Relaxed crystal structures

LaCu2Sb2 (Cmcm), relaxed in r2SCAN+rVV10:
{"group": "Cmcm", "cell": {"a": 4.363, "b": 23.253, "c": 4.354}, "sites": [["La", "4c", 0, 0.1394, 0.25], ["Cu", "4c", 0, 0.5269, 0.25], ["Cu", "4c", 0, 0.9738, 0.25], ["Sb", "4c", 0, 0.4084, 0.25], ["Sb", "4c", 0, 0.7501, 0.25]]}

LaCu2Ga2 (P4/nmm), relaxed in r2SCAN+rVV10:
{"group": "P4/nmm", "origin": 2, "cell": {"a": 4.265, "c": 9.943}, "sites": [["La", "2c", 0.25, 0.25, 0.2463], ["Cu", "2a", 0.75, 0.25, 0], ["Cu", "2c", 0.25, 0.25, 0.629], ["Ga", "2b", 0.75, 0.25, 0.5], ["Ga", "2c", 0.25, 0.25, 0.8752]]}

LaCu2Ga2 (I4/mmm), relaxed in r2SCAN+rVV10:
{"group": "I4/mmm", "cell": {"a": 4.324, "c": 9.715}, "sites": [["La", "2a", 0, 0, 0], ["Cu", "4d", 0, 0.5, 0.25], ["Ga", "4e", 0, 0, 0.3703]]}

LaCu2Sb2 (P4/nmm), relaxed in r2SCAN+rVV10:
{"group": "P4/nmm", "origin": 2, "cell": {"a": 4.636, "c": 10.065}, "sites": [["La", "2c", 0.25, 0.25, 0.2413], ["Cu", "2a", 0.75, 0.25, 0], ["Cu", "2c", 0.25, 0.25, 0.6235], ["Sb", "2b", 0.75, 0.25, 0.5], ["Sb", "2c", 0.25, 0.25, 0.8723]]}

La2Cu2In (P4/mbm), relaxed in PBEsol:
{"group": "P4/mbm", "cell": {"a": 7.691, "c": 3.927}, "sites": [["La", "4g", 0.1771, 0.6771, 0], ["Cu", "4h", 0.3825, 0.8825, 0.5], ["In", "2b", 0, 0, 0.5]]}

LiCa2Cu2 (Cmmm), relaxed in r2SCAN+rVV10:
{"group": "Cmmm", "cell": {"a": 4.144, "b": 14.364, "c": 3.957}, "sites": [["Li", "2a", 0, 0, 0], ["Ca", "4j", 0, 0.3614, 0.5], ["Cu", "4i", 0, 0.2054, 0]]}

LiCa2Cu2 (Cmmm), relaxed in PBEsol:
{"group": "Cmmm", "cell": {"a": 4.138, "b": 14.189, "c": 3.914}, "sites": [["Li", "2a", 0, 0, 0], ["Ca", "4j", 0, 0.3612, 0.5], ["Cu", "4i", 0, 0.2039, 0]]}

Hf2Cu2In (P42/mnm), relaxed in r2SCAN+rVV10:
{"group": "P4_2/mnm", "cell": {"a": 7.141, "c": 6.703}, "sites": [["Hf", "4f", 0.151, 0.151, 0], ["Hf", "4g", 0.3066, 0.6934, 0], ["Cu", "8j", 0.3771, 0.3771, 0.2029], ["In", "4d", 0, 0.5, 0.25]]}

Hf3Cu2 (P42/mnm), no spin, relaxed in r2SCAN+rVV10:
{"group": "P4_2/mnm", "cell": {"a": 7.332, "c": 6.535}, "sites": [["Hf", "4f", 0.1532, 0.1532, 0], ["Hf", "4g", 0.3015, 0.6985, 0], ["Cu", "8j", 0.3786, 0.3786, 0.2005], ["Hf", "4d", 0, 0.5, 0.25]]}

CaCu2Si2 (I4/mmm), relaxed in r2SCAN+rVV10:
{"group": "I4/mmm", "cell": {"a": 4.021, "c": 9.835}, "sites": [["Ca", "2a", 0, 0, 0], ["Cu", "4d", 0, 0.5, 0.25], ["Si", "4e", 0, 0, 0.3798]]}
